Tetragonal K5AgO2Te from first principles

This crystal was modelled from K5LiO2Te (P4/mmm; itself a randomly generated crystal) by replacing Li by Ag.

The geometry is from LDA (VASP, 520 eV cutoff) under symmetry constraints. Single-point runs followed with the hybrid HSE06 (our DFT code). Values from the machine-learned potential MACE-MPA-0 and r2SCAN (our DFT code) follow a separate relaxation.

Computing times, on virtual CPUs of a shared Intel Xeon (Granite Rapids) server
Method | k-points | One run
LDA (VASP) | 5×5×3 | not given
r2SCAN (our DFT code) | 5×5×3 | 25 s on 1 CPU
HSE06 (our DFT code) | 3×3×2 | 2.5 min on 1 CPU
MACE-MPA-0 | n/a | under 1 s on 1 CPU
One run is the wall time to compute the 9-atom cell from scratch, at fixed geometry with those k-points, plus any analysis of its bands, orbitals and charges, which differs between methods.

The HSE06 k-mesh misses a band edge, which was reached by a step of 0.12 eV along the LDA bands. Spin-orbit coupling is left out of the properties listed below, though the crystal holds Te.

The crystal is tetragonal (P4/mmm). Its primitive cell in POSCAR format:
K5AgO2Te
1.0
5.2297 0 0
0 5.2297 0
0 0 9.0856
Ag O K Te
1 2 5 1
Direct
0.5 0.5 0
0.5 0.5 0.2171
0.5 0.5 0.7829
0 0.5 0.244
0.5 0 0.244
0.5 0.5 0.5
0.5 0 0.756
0 0.5 0.756
0 0 0.5

Property | LDA | HSE06 | MACE-MPA-0 | r2SCAN
Band gap (eV) | 1.49 | 2.64 | n/a | 1.78
Formation energy (eV/atom) | −1.171 | n/a | −1.082 | −1.150
Volume per atom (Å³) | 27.61 | n/a | 30.98 | 29.88
Bulk modulus (GPa) | n/a | n/a | 23 | n/a
Harmonic-mean electron mass (m_e) | 1.032 | n/a | n/a | 1.127
Harmonic-mean hole mass (m_e) | 1.64 | n/a | n/a | 2.00

In LDA the gap is indirect; the valence edge is mainly O p. PBE in our DFT code disagrees on the harmonic-mean electron mass, giving 0.531 m_e.

At 0 K, LDA in our DFT code finds no imaginary vibration at the zone centre.